Relaxed surfaces of AuNi26IrPt4BGe30Sb (Pm)

Miller indices refer to the conventional cell with roughly a = 10.8 Å, b = 7.0 Å, c = 11.8 Å, beta = 89.7°. A slab's termination, or an adsorbate's site, needn't be the most stable one. Unless it was free, the lattice is the bulk crystal's, which may come from another functional.

A (011) slab (2 Au, 2 B, 60 Ge, 2 Ir, 52 Ni, 8 Pt and 2 Sb atoms), relaxed in r2SCAN with the first 48 atoms held:
128
Lattice="10.7585 0 0 0.0535 13.758 0 0 0 25.471" pbc="T T F"
Ni 2.615 0.038 11.09
Ni 7.86 0.045 11.094
Ni 5.294 3.473 11.09
Ni 10.589 3.539 11.075
Ni 2.581 6.882 11.069
Ni 7.887 6.87 11.062
Ni 5.255 10.316 11.091
Pt 10.642 10.286 11.336
Ni 2.664 10.899 11.349
Ni 5.21 0.607 11.425
Ni 10.562 0.555 11.394
Ni 7.95 4.036 11.438
Ni 2.662 4.125 11.44
Ni 5.209 7.42 11.386
Ni 10.633 7.447 11.402
Pt 7.937 10.889 11.402
Ge 1.734 8.82 12.211
Ge 6.852 8.791 12.194
Ge 1.076 12.373 12.188
Ge 6.872 2.034 12.265
Sb 1.518 2.071 12.288
Ge 6.279 5.44 12.253
Ge 0.928 5.476 12.255
Ge 6.231 12.383 12.294
Ge 8.891 0.361 13.212
Ge 8.987 7.021 13.177
Ge 3.637 7.091 13.241
B 9.361 10.506 13.204
Ge 4.207 10.572 13.243
Ge 3.642 0.267 13.284
Ge 4.256 3.706 13.251
Ge 9.597 3.71 13.253
Pt 10.642 8.765 13.917
Ir 8.067 11.939 14.049
Ni 5.294 1.703 14.094
Ni 2.568 5.111 14.079
Ni 7.908 5.09 14.066
Ni 5.255 8.565 14.062
Ni 2.629 12.044 14.11
Ni 10.589 1.722 14.16
Ni 7.95 2.28 14.418
Ni 5.224 5.647 14.395
Ni 10.631 5.655 14.399
Ni 2.664 9.073 14.447
Pt 7.937 9.115 14.412
Ni 5.276 12.615 14.447
Ni 2.662 2.326 14.495
Au 10.746 12.637 14.46
Ge 8.77 3.771 7.234
Ge 8.894 10.396 7.176
Ge 9.676 7.067 7.336
Ge 4.231 0.191 7.369
Ge 3.542 3.675 7.401
Ge 4.289 7.08 7.361
Ge 3.551 10.508 7.419
B 9.46 0.17 7.826
Au 10.729 2.234 8.034
Pt 10.583 12.086 8.097
Ir 8.047 1.587 8.197
Ni 10.571 5.07 8.243
Ni 7.991 8.443 8.203
Ni 5.221 11.929 8.242
Pt 7.922 12.547 8.216
Ni 2.638 1.645 8.268
Ni 5.229 5.061 8.25
Ni 2.614 8.464 8.276
Ni 5.186 2.305 8.437
Ni 8.013 5.732 8.449
Ni 5.171 9.103 8.447
Ni 10.561 9.11 8.41
Ni 2.673 5.747 8.477
Ni 2.698 12.544 8.519
Ge 6.286 7.108 9.138
Ge 1.514 10.509 9.14
Ge 6.91 10.457 9.085
Ge 0.996 0.242 9.228
Ge 6.174 0.28 9.177
Ge 6.92 3.725 9.179
Ge 1.561 3.792 9.202
Ge 0.904 7.109 9.17
Ge 9.025 8.779 10.218
Ge 3.683 2.056 10.274
Ge 4.235 5.466 10.287
Ge 9.555 5.479 10.274
Ge 3.668 8.872 10.278
Ge 4.26 12.333 10.306
Ge 8.939 2.045 10.392
Ge 9.634 12.385 10.364
Ge 6.892 0.274 15.216
Ge 0.946 3.713 15.214
Ge 6.314 3.688 15.204
Ge 6.835 7.042 15.178
Ge 1.517 7.109 15.16
Ge 6.255 10.632 15.245
Ge 1.614 0.422 15.315
Ge 1.101 10.538 15.283
Ge 4.265 2.061 16.342
Ge 8.958 5.366 16.308
Ge 3.593 5.482 16.314
Ge 4.273 8.908 16.323
Ge 9.592 2.03 16.389
Ge 9.692 9.072 16.401
Ge 3.624 12.402 16.363
Ge 8.97 12.377 16.473
Ni 5.323 0.033 17.03
Ni 7.84 3.414 17.044
Ni 2.514 3.452 17.014
Ni 5.301 6.873 17.037
Ni 10.731 0.037 17.105
Ni 2.593 10.344 17.066
Ni 7.842 10.38 17.086
Ni 5.283 4.104 17.22
Pt 10.719 6.879 17.151
Ni 2.579 7.557 17.191
Ni 2.6 0.713 17.331
Ni 7.873 0.68 17.265
Ni 10.708 4.077 17.261
Pt 7.902 7.569 17.316
Ni 5.289 11.005 17.273
Ni 10.755 11.031 17.273
Ge 0.879 2.078 18.117
Ge 6.198 2.07 18.156
Ge 1.706 5.449 18.209
Ge 6.938 5.435 18.185
Ge 0.974 9.017 18.214
Ge 6.152 9.017 18.245
Ge 6.939 12.415 18.186
Sb 1.704 12.386 18.517

A (011) slab (2 Au, 2 B, 60 Ge, 2 Ir, 52 Ni, 8 Pt and 2 Sb atoms), relaxed in r2SCAN with the first 64 atoms held:
128
Lattice="10.7585 0 0 0.0535 13.758 0 0 0 25.471" pbc="T T F"
Ge 8.894 10.396 5.926
Ge 8.77 3.771 5.984
Ge 4.231 0.191 6.119
Ge 4.289 7.08 6.111
Ge 9.676 7.067 6.086
Ge 3.542 3.675 6.151
Ge 3.551 10.508 6.169
B 9.46 0.17 6.576
Au 10.729 2.234 6.784
Pt 10.583 12.086 6.847
Ir 8.047 1.587 6.947
Ni 2.638 1.645 7.018
Ni 5.229 5.061 7
Ni 10.571 5.07 6.993
Ni 7.991 8.443 6.953
Ni 2.614 8.464 7.026
Ni 5.221 11.929 6.992
Pt 7.922 12.547 6.966
Ni 5.186 2.305 7.187
Ni 2.673 5.747 7.227
Ni 8.013 5.732 7.199
Ni 5.171 9.103 7.197
Ni 10.561 9.11 7.16
Ni 2.698 12.544 7.269
Ge 6.91 10.457 7.835
Ge 6.174 0.28 7.927
Ge 6.92 3.725 7.929
Ge 0.904 7.109 7.92
Ge 6.286 7.108 7.888
Ge 1.514 10.509 7.89
Ge 0.996 0.242 7.978
Ge 1.561 3.792 7.952
Ge 3.683 2.056 9.024
Ge 4.235 5.466 9.037
Ge 9.555 5.479 9.024
Ge 9.025 8.779 8.968
Ge 3.668 8.872 9.028
Ge 8.939 2.045 9.142
Ge 4.26 12.333 9.056
Ge 9.634 12.385 9.114
Ni 2.615 0.038 9.84
Ni 7.86 0.045 9.844
Ni 5.294 3.473 9.84
Ni 10.589 3.539 9.825
Ni 2.581 6.882 9.819
Ni 7.887 6.87 9.812
Ni 5.255 10.316 9.841
Ni 10.562 0.555 10.144
Ni 5.209 7.42 10.136
Pt 10.642 10.286 10.086
Ni 2.664 10.899 10.099
Ni 5.21 0.607 10.175
Ni 7.95 4.036 10.188
Ni 2.662 4.125 10.19
Ni 10.633 7.447 10.152
Pt 7.937 10.889 10.152
Ge 6.852 8.791 10.944
Ge 1.076 12.373 10.938
Ge 6.872 2.034 11.015
Sb 1.518 2.071 11.038
Ge 6.279 5.44 11.003
Ge 0.928 5.476 11.005
Ge 1.734 8.82 10.961
Ge 6.231 12.383 11.044
Ge 8.982 7.084 11.931
Ge 3.65 0.315 12.038
Ge 8.921 0.403 11.97
Ge 4.248 3.765 12.003
Ge 9.594 3.764 12.021
Ge 3.666 7.154 11.995
Ge 4.214 10.633 11.996
B 9.379 10.568 11.972
Pt 10.648 8.817 12.686
Ni 2.577 5.197 12.842
Ir 8.055 12 12.823
Ni 5.287 1.771 12.859
Ni 7.938 5.168 12.866
Ni 5.266 8.636 12.858
Ni 2.641 12.112 12.899
Ni 10.58 1.797 12.978
Ni 7.978 2.308 13.144
Ni 5.212 5.693 13.142
Ni 10.604 5.728 13.118
Pt 7.962 9.18 13.128
Ni 2.682 2.371 13.219
Ni 2.712 9.133 13.16
Ni 5.241 12.64 13.18
Au 10.713 12.63 13.21
Ge 6.335 3.734 13.945
Ge 6.837 7.104 13.931
Ge 1.518 7.171 13.909
Ge 6.877 0.316 13.958
Ge 1.6 0.454 14.046
Ge 0.959 3.785 13.958
Ge 1.14 10.571 14.046
Ge 6.262 10.674 14.008
Ge 4.264 2.122 15.089
Ge 8.97 5.43 15.079
Ge 3.596 5.548 15.07
Ge 4.271 8.97 15.096
Ge 3.628 12.458 15.135
Ge 9.582 2.096 15.168
Ge 9.695 9.132 15.154
Ge 8.964 12.44 15.247
Ni 5.322 0.095 15.781
Ni 10.73 0.1 15.841
Ni 2.517 3.515 15.757
Ni 7.835 3.481 15.8
Ni 5.306 6.935 15.791
Ni 2.599 10.403 15.849
Ni 7.848 10.439 15.836
Pt 10.726 6.944 15.91
Ni 2.578 7.616 15.948
Ni 7.859 0.743 16.01
Ni 10.72 4.14 16.015
Ni 5.286 4.165 15.955
Ni 5.295 11.065 16.036
Ni 10.762 11.093 16.015
Ni 2.598 0.774 16.062
Pt 7.906 7.631 16.07
Ge 0.889 2.138 16.86
Ge 6.19 2.134 16.91
Ge 6.933 5.496 16.936
Ge 1.713 5.51 16.965
Ge 0.97 9.077 16.978
Ge 6.162 9.079 17.007
Ge 6.936 12.481 16.95
Sb 1.694 12.463 17.268

A (011) slab (2 Au, 2 B, 60 Ge, 2 Ir, 52 Ni, 8 Pt and 2 Sb atoms), relaxed in r2SCAN with the first 64 atoms held:
128
Lattice="10.7585 0 0 0.0535 13.758 0 0 0 25.471" pbc="T T F"
Sb 1.704 12.386 5.704
Ge 1.706 5.449 6.012
Ge 6.938 5.435 6.036
Ge 0.974 9.017 6.007
Ge 6.152 9.017 5.976
Ge 6.939 12.415 6.035
Ge 0.879 2.078 6.104
Ge 6.198 2.07 6.065
Ni 2.6 0.713 6.89
Pt 7.902 7.569 6.905
Ni 5.289 11.005 6.948
Ni 10.755 11.031 6.948
Ni 7.873 0.68 6.956
Ni 5.283 4.104 7.001
Ni 10.708 4.077 6.96
Ni 2.579 7.557 7.03
Ni 10.731 0.037 7.116
Pt 10.719 6.879 7.07
Ni 7.842 10.38 7.135
Ni 5.323 0.033 7.191
Ni 7.84 3.414 7.177
Ni 2.514 3.452 7.207
Ni 5.301 6.873 7.184
Ni 2.593 10.344 7.155
Ge 8.97 12.377 7.748
Ge 9.592 2.03 7.832
Ge 9.692 9.072 7.82
Ge 4.265 2.061 7.879
Ge 8.958 5.366 7.913
Ge 3.593 5.482 7.907
Ge 4.273 8.908 7.898
Ge 3.624 12.402 7.858
Ge 1.614 0.422 8.906
Ge 1.101 10.538 8.938
Ge 6.892 0.274 9.005
Ge 0.946 3.713 9.007
Ge 6.314 3.688 9.017
Ge 6.835 7.042 9.043
Ge 6.255 10.632 8.976
Ge 1.517 7.109 9.061
Ni 2.662 2.326 9.726
Ni 7.95 2.28 9.803
Ni 5.224 5.647 9.826
Ni 10.631 5.655 9.822
Ni 2.664 9.073 9.774
Pt 7.937 9.115 9.809
Ni 5.276 12.615 9.774
Au 10.746 12.637 9.761
Ni 5.294 1.703 10.127
Ni 10.589 1.722 10.061
Ni 2.568 5.111 10.142
Ni 2.629 12.044 10.111
Ni 7.908 5.09 10.155
Ni 5.255 8.565 10.159
Ir 8.067 11.939 10.172
Pt 10.642 8.765 10.304
Ge 3.642 0.267 10.937
Ge 8.891 0.361 11.009
Ge 4.256 3.706 10.97
Ge 9.597 3.71 10.968
Ge 8.987 7.021 11.044
Ge 3.637 7.091 10.98
B 9.361 10.506 11.017
Ge 4.207 10.572 10.978
Ge 6.256 12.347 11.929
Sb 1.49 2.001 11.951
Ge 6.88 1.996 11.97
Ge 0.935 5.418 11.969
Ge 6.286 5.381 11.971
Ge 6.839 8.724 12.021
Ge 1.727 8.777 12.012
Ge 1.063 12.327 12.044
Ni 5.24 0.546 12.817
Ni 7.945 3.978 12.832
Ni 10.657 7.366 12.829
Pt 10.64 10.242 12.827
Pt 7.908 10.8 12.832
Ni 2.604 4.037 12.857
Ni 5.228 7.337 12.857
Ni 2.643 10.851 12.904
Ni 10.562 0.487 12.958
Ni 7.858 0.027 13.122
Ni 5.312 3.433 13.106
Ni 10.617 3.509 13.134
Ni 2.557 6.833 13.126
Ni 7.875 6.811 13.131
Ni 5.28 10.297 13.109
Ni 2.634 13.75 13.12
Ge 3.695 2.001 13.949
Ge 8.956 2.012 13.861
Ge 4.214 5.407 13.93
Ge 3.687 8.826 13.925
Ge 4.252 12.297 13.908
Ge 9.6 12.309 13.876
Ge 9.551 5.431 13.957
Ge 9.045 8.713 13.996
Ge 0.997 0.182 15.048
Ge 6.183 0.225 15.057
Ge 1.545 3.728 15.06
Ge 6.914 3.666 15.063
Ge 6.29 7.046 15.084
Ge 0.903 7.052 15.058
Ge 6.912 10.397 15.147
Ge 1.505 10.45 15.083
Ni 2.67 5.689 15.746
Ni 2.705 12.48 15.709
Ni 5.184 2.245 15.797
Ni 8.012 5.674 15.78
Ni 5.172 9.042 15.77
Ni 10.557 9.053 15.818
Ni 2.619 8.406 15.927
Ir 8.048 1.53 16.047
Ni 2.645 1.59 15.965
Ni 5.223 5.007 15.97
Ni 10.562 5.017 15.994
Ni 7.993 8.383 16.01
Ni 5.221 11.871 15.97
Pt 7.921 12.487 16.023
Pt 10.58 12.013 16.136
Au 10.727 2.173 16.243
B 9.462 0.11 16.413
Ge 3.544 3.623 16.83
Ge 3.554 10.446 16.792
Ge 4.236 0.129 16.859
Ge 4.287 7.025 16.857
Ge 9.672 7.013 16.896
Ge 8.763 3.72 17.008
Ge 8.888 10.329 17.058

A (011) slab with H2O added as an adsorbate (2 Au, 2 B, 60 Ge, 2 H, 2 Ir, 52 Ni, 1 O, 8 Pt and 2 Sb atoms), relaxed in r2SCAN with the first 64 atoms held:
131
Lattice="10.7585 0 0 0.0535 13.758 0 0 0 25.471" pbc="T T F"
Sb 1.704 12.386 5.704
Ge 1.706 5.449 6.012
Ge 6.938 5.435 6.036
Ge 0.974 9.017 6.007
Ge 6.152 9.017 5.976
Ge 6.939 12.415 6.035
Ge 0.879 2.078 6.104
Ge 6.198 2.07 6.065
Ni 2.6 0.713 6.89
Pt 7.902 7.569 6.905
Ni 5.289 11.005 6.948
Ni 10.755 11.031 6.948
Ni 7.873 0.68 6.956
Ni 5.283 4.104 7.001
Ni 10.708 4.077 6.96
Ni 2.579 7.557 7.03
Ni 10.731 0.037 7.116
Pt 10.719 6.879 7.07
Ni 7.842 10.38 7.135
Ni 5.323 0.033 7.191
Ni 7.84 3.414 7.177
Ni 2.514 3.452 7.207
Ni 5.301 6.873 7.184
Ni 2.593 10.344 7.155
Ge 8.97 12.377 7.748
Ge 9.592 2.03 7.832
Ge 9.692 9.072 7.82
Ge 4.265 2.061 7.879
Ge 8.958 5.366 7.913
Ge 3.593 5.482 7.907
Ge 4.273 8.908 7.898
Ge 3.624 12.402 7.858
Ge 1.614 0.422 8.906
Ge 1.101 10.538 8.938
Ge 6.892 0.274 9.005
Ge 0.946 3.713 9.007
Ge 6.314 3.688 9.017
Ge 6.835 7.042 9.043
Ge 6.255 10.632 8.976
Ge 1.517 7.109 9.061
Ni 2.662 2.326 9.726
Ni 7.95 2.28 9.803
Ni 5.224 5.647 9.826
Ni 10.631 5.655 9.822
Ni 2.664 9.073 9.774
Pt 7.937 9.115 9.809
Ni 5.276 12.615 9.774
Au 10.746 12.637 9.761
Ni 5.294 1.703 10.127
Ni 10.589 1.722 10.061
Ni 2.568 5.111 10.142
Ni 2.629 12.044 10.111
Ni 7.908 5.09 10.155
Ni 5.255 8.565 10.159
Ir 8.067 11.939 10.172
Pt 10.642 8.765 10.304
Ge 3.642 0.267 10.937
Ge 8.891 0.361 11.009
Ge 4.256 3.706 10.97
Ge 9.597 3.71 10.968
Ge 8.987 7.021 11.044
Ge 3.637 7.091 10.98
B 9.361 10.506 11.017
Ge 4.207 10.572 10.978
Ge 6.254 12.346 11.926
Sb 1.487 2.001 11.951
Ge 6.88 1.996 11.964
Ge 0.929 5.415 11.968
Ge 6.29 5.375 11.969
Ge 6.841 8.727 12.02
Ge 1.721 8.778 12.012
Ge 1.063 12.332 12.049
Ni 5.235 0.548 12.811
Ni 2.617 4.046 12.825
Ni 7.947 3.975 12.834
Ni 10.657 7.369 12.832
Pt 10.638 10.251 12.833
Pt 7.909 10.804 12.834
Ni 5.232 7.335 12.855
Ni 2.645 10.849 12.891
Ni 10.565 0.49 12.958
Ni 7.85 0.026 13.114
Ni 5.319 3.432 13.105
Ni 10.611 3.503 13.137
Ni 2.56 6.832 13.119
Ni 7.873 6.81 13.129
Ni 5.28 10.295 13.106
Ni 2.626 13.754 13.138
Ge 3.695 2.008 13.94
Ge 8.948 2.002 13.868
Ge 4.214 5.402 13.934
Ge 3.693 8.822 13.928
Ge 4.247 12.297 13.907
Ge 9.588 12.328 13.892
Ge 9.548 5.431 13.953
Ge 9.042 8.715 13.996
Ge 6.199 0.218 15.043
Ge 1.594 3.768 15.02
Ge 0.959 0.153 15.082
Ge 6.914 3.661 15.071
Ge 6.291 7.041 15.083
Ge 0.91 7.052 15.064
Ge 1.539 10.423 15.074
Ge 6.922 10.395 15.155
Ni 2.705 12.478 15.722
Ni 5.185 2.232 15.79
Ni 2.686 5.704 15.766
Ni 8.012 5.668 15.781
Ni 5.181 9.039 15.771
Ni 10.562 9.049 15.808
Ni 2.644 1.583 15.947
Ni 2.636 8.399 15.934
Ni 5.222 5.003 15.971
Ni 10.569 5.021 15.978
Ni 7.992 8.38 16.012
Ni 5.229 11.87 15.959
Pt 7.945 12.49 16.018
Ir 8.036 1.528 16.05
Au 10.72 2.236 16.08
Pt 10.605 11.932 16.109
B 9.421 0.076 16.722
Ge 4.241 0.132 16.847
Ge 3.545 3.613 16.845
Ge 3.567 10.441 16.808
Ge 4.311 7.027 16.881
Ge 9.678 7.011 16.889
Ge 8.765 3.71 17.008
Ge 8.894 10.322 17.067
O 9.803 0.157 18.296
H 9.926 1.091 18.544
H 10.686 13.43 18.454

A (011) slab with H2O added as an adsorbate (2 Au, 2 B, 60 Ge, 2 H, 2 Ir, 52 Ni, 1 O, 8 Pt and 2 Sb atoms), relaxed in r2SCAN with the first 64 atoms held:
131
Lattice="10.7585 0 0 0.0535 13.758 0 0 0 25.471" pbc="T T F"
Ge 8.894 10.396 5.926
Ge 8.77 3.771 5.984
Ge 4.231 0.191 6.119
Ge 4.289 7.08 6.111
Ge 9.676 7.067 6.086
Ge 3.542 3.675 6.151
Ge 3.551 10.508 6.169
B 9.46 0.17 6.576
Au 10.729 2.234 6.784
Pt 10.583 12.086 6.847
Ir 8.047 1.587 6.947
Ni 2.638 1.645 7.018
Ni 5.229 5.061 7
Ni 10.571 5.07 6.993
Ni 7.991 8.443 6.953
Ni 2.614 8.464 7.026
Ni 5.221 11.929 6.992
Pt 7.922 12.547 6.966
Ni 5.186 2.305 7.187
Ni 2.673 5.747 7.227
Ni 8.013 5.732 7.199
Ni 5.171 9.103 7.197
Ni 10.561 9.11 7.16
Ni 2.698 12.544 7.269
Ge 6.91 10.457 7.835
Ge 6.174 0.28 7.927
Ge 6.92 3.725 7.929
Ge 0.904 7.109 7.92
Ge 6.286 7.108 7.888
Ge 1.514 10.509 7.89
Ge 0.996 0.242 7.978
Ge 1.561 3.792 7.952
Ge 3.683 2.056 9.024
Ge 4.235 5.466 9.037
Ge 9.555 5.479 9.024
Ge 9.025 8.779 8.968
Ge 3.668 8.872 9.028
Ge 8.939 2.045 9.142
Ge 4.26 12.333 9.056
Ge 9.634 12.385 9.114
Ni 2.615 0.038 9.84
Ni 7.86 0.045 9.844
Ni 5.294 3.473 9.84
Ni 10.589 3.539 9.825
Ni 2.581 6.882 9.819
Ni 7.887 6.87 9.812
Ni 5.255 10.316 9.841
Ni 10.562 0.555 10.144
Ni 5.209 7.42 10.136
Pt 10.642 10.286 10.086
Ni 2.664 10.899 10.099
Ni 5.21 0.607 10.175
Ni 7.95 4.036 10.188
Ni 2.662 4.125 10.19
Ni 10.633 7.447 10.152
Pt 7.937 10.889 10.152
Ge 6.852 8.791 10.944
Ge 1.076 12.373 10.938
Ge 6.872 2.034 11.015
Sb 1.518 2.071 11.038
Ge 6.279 5.44 11.003
Ge 0.928 5.476 11.005
Ge 1.734 8.82 10.961
Ge 6.231 12.383 11.044
Ge 8.977 7.075 11.929
Ge 3.639 0.319 12.049
Ge 8.936 0.408 11.969
Ge 4.253 3.765 11.998
Ge 9.599 3.762 12.02
Ge 3.666 7.159 11.997
Ge 4.211 10.644 12.005
B 9.372 10.559 11.959
Pt 10.641 8.808 12.672
Ni 2.579 5.196 12.834
Ir 8.077 12.002 12.809
Ni 5.278 1.764 12.863
Ni 7.932 5.161 12.865
Ni 5.265 8.639 12.853
Ni 2.651 12.123 12.939
Ni 10.606 1.794 12.986
Ni 7.986 2.312 13.134
Ni 5.206 5.694 13.139
Ni 10.603 5.729 13.117
Pt 7.957 9.179 13.124
Ni 2.685 2.38 13.204
Ni 2.709 9.145 13.168
Ni 5.238 12.646 13.177
Au 10.752 12.698 13.238
Ge 6.886 0.32 13.946
Ge 6.327 3.726 13.944
Ge 0.961 3.785 13.948
Ge 6.832 7.101 13.931
Ge 1.515 7.171 13.903
Ge 1.1 10.58 14.015
Ge 6.274 10.689 14.008
Ge 1.648 0.497 14.172
Ge 4.236 2.099 15.095
Ge 9.568 2.093 15.14
Ge 8.95 5.436 15.072
Ge 3.59 5.543 15.067
Ge 4.28 8.97 15.091
Ge 9.675 9.109 15.138
Ge 8.949 12.444 15.228
Ge 3.622 12.463 15.178
Ni 5.35 0.079 15.748
Ni 2.497 3.514 15.753
Ni 7.833 3.482 15.791
Ni 5.299 6.931 15.787
Ni 2.584 10.39 15.792
Ni 7.852 10.434 15.843
Ni 10.714 0.099 15.89
Ni 5.275 4.156 15.95
Pt 10.719 6.935 15.902
Ni 2.574 7.619 15.936
Ni 7.869 0.736 16.008
Ni 10.699 4.151 15.988
Ni 5.307 11.067 16.034
Ni 10.706 11.066 15.986
Pt 7.893 7.619 16.077
Ni 2.594 0.76 16.263
Ge 6.211 2.139 16.907
Ge 0.797 2.162 16.878
Ge 6.918 5.482 16.941
Ge 1.704 5.502 16.956
Ge 0.962 9.076 16.957
Ge 6.16 9.082 17.009
Ge 6.947 12.482 16.964
Sb 1.616 12.332 17.295
H 4.097 1.697 18.192
O 3.343 1.083 18.28
H 3.733 0.262 18.609

A (011) slab with H2O added as an adsorbate (2 Au, 2 B, 60 Ge, 2 H, 2 Ir, 52 Ni, 1 O, 8 Pt and 2 Sb atoms), relaxed in r2SCAN with the first 64 atoms held:
131
Lattice="10.7585 0 0 0.0535 13.758 0 0 0 25.471" pbc="T T F"
Sb 1.704 12.386 5.704
Ge 1.706 5.449 6.012
Ge 6.938 5.435 6.036
Ge 0.974 9.017 6.007
Ge 6.152 9.017 5.976
Ge 6.939 12.415 6.035
Ge 0.879 2.078 6.104
Ge 6.198 2.07 6.065
Ni 2.6 0.713 6.89
Pt 7.902 7.569 6.905
Ni 5.289 11.005 6.948
Ni 10.755 11.031 6.948
Ni 7.873 0.68 6.956
Ni 5.283 4.104 7.001
Ni 10.708 4.077 6.96
Ni 2.579 7.557 7.03
Ni 10.731 0.037 7.116
Pt 10.719 6.879 7.07
Ni 7.842 10.38 7.135
Ni 5.323 0.033 7.191
Ni 7.84 3.414 7.177
Ni 2.514 3.452 7.207
Ni 5.301 6.873 7.184
Ni 2.593 10.344 7.155
Ge 8.97 12.377 7.748
Ge 9.592 2.03 7.832
Ge 9.692 9.072 7.82
Ge 4.265 2.061 7.879
Ge 8.958 5.366 7.913
Ge 3.593 5.482 7.907
Ge 4.273 8.908 7.898
Ge 3.624 12.402 7.858
Ge 1.614 0.422 8.906
Ge 1.101 10.538 8.938
Ge 6.892 0.274 9.005
Ge 0.946 3.713 9.007
Ge 6.314 3.688 9.017
Ge 6.835 7.042 9.043
Ge 6.255 10.632 8.976
Ge 1.517 7.109 9.061
Ni 2.662 2.326 9.726
Ni 7.95 2.28 9.803
Ni 5.224 5.647 9.826
Ni 10.631 5.655 9.822
Ni 2.664 9.073 9.774
Pt 7.937 9.115 9.809
Ni 5.276 12.615 9.774
Au 10.746 12.637 9.761
Ni 5.294 1.703 10.127
Ni 10.589 1.722 10.061
Ni 2.568 5.111 10.142
Ni 2.629 12.044 10.111
Ni 7.908 5.09 10.155
Ni 5.255 8.565 10.159
Ir 8.067 11.939 10.172
Pt 10.642 8.765 10.304
Ge 3.642 0.267 10.937
Ge 8.891 0.361 11.009
Ge 4.256 3.706 10.97
Ge 9.597 3.71 10.968
Ge 8.987 7.021 11.044
Ge 3.637 7.091 10.98
B 9.361 10.506 11.017
Ge 4.207 10.572 10.978
Ge 6.257 12.35 11.927
Sb 1.494 2.013 11.95
Ge 6.885 1.998 11.963
Ge 0.949 5.414 11.972
Ge 6.28 5.375 11.976
Ge 6.831 8.718 12.026
Ge 1.727 8.771 12.014
Ge 1.057 12.335 12.043
Ni 5.242 0.552 12.816
Ni 7.942 3.984 12.834
Ni 10.659 7.366 12.818
Pt 10.639 10.244 12.824
Pt 7.905 10.798 12.832
Ni 2.635 4.049 12.867
Ni 5.231 7.32 12.894
Ni 2.642 10.859 12.889
Ni 10.553 0.501 12.95
Ni 7.853 0.027 13.118
Ni 5.317 3.42 13.09
Ni 10.617 3.508 13.126
Ni 2.583 6.82 13.141
Ni 7.87 6.811 13.132
Ni 5.279 10.3 13.105
Ni 2.632 13.755 13.114
Ge 3.691 2.007 13.939
Ge 8.945 2.021 13.861
Ge 9.555 5.43 13.948
Ge 3.682 8.832 13.912
Ge 4.25 12.303 13.907
Ge 9.593 12.315 13.871
Ge 4.245 5.383 14.025
Ge 9.041 8.712 13.996
Ge 0.978 0.185 15.033
Ge 1.519 3.728 15.025
Ge 0.885 7.052 15.045
Ge 6.183 0.239 15.057
Ge 6.883 3.697 15.062
Ge 6.284 7.05 15.122
Ge 1.491 10.482 15.064
Ge 6.911 10.402 15.151
Ni 2.696 12.5 15.697
Ni 5.166 2.251 15.786
Ni 2.641 5.687 15.787
Ni 8.038 5.694 15.76
Ni 5.148 9.066 15.752
Ni 10.559 9.065 15.81
Ni 2.628 1.573 15.942
Ni 2.559 8.449 15.887
Ir 8.045 1.545 16.05
Ni 10.579 5.036 15.991
Ni 8.001 8.386 16.018
Ni 5.213 11.875 15.966
Pt 7.91 12.496 16.028
Ni 5.209 5.032 16.138
Pt 10.566 12.026 16.134
Au 10.732 2.169 16.257
B 9.449 0.122 16.417
Ge 3.456 3.596 16.825
Ge 4.196 7.126 16.843
Ge 3.529 10.472 16.799
Ge 4.233 0.136 16.852
Ge 9.687 7.026 16.911
Ge 8.795 3.733 16.987
Ge 8.888 10.336 17.057
H 6.476 4.115 18.293
O 5.883 4.882 18.271
H 6.473 5.637 18.404
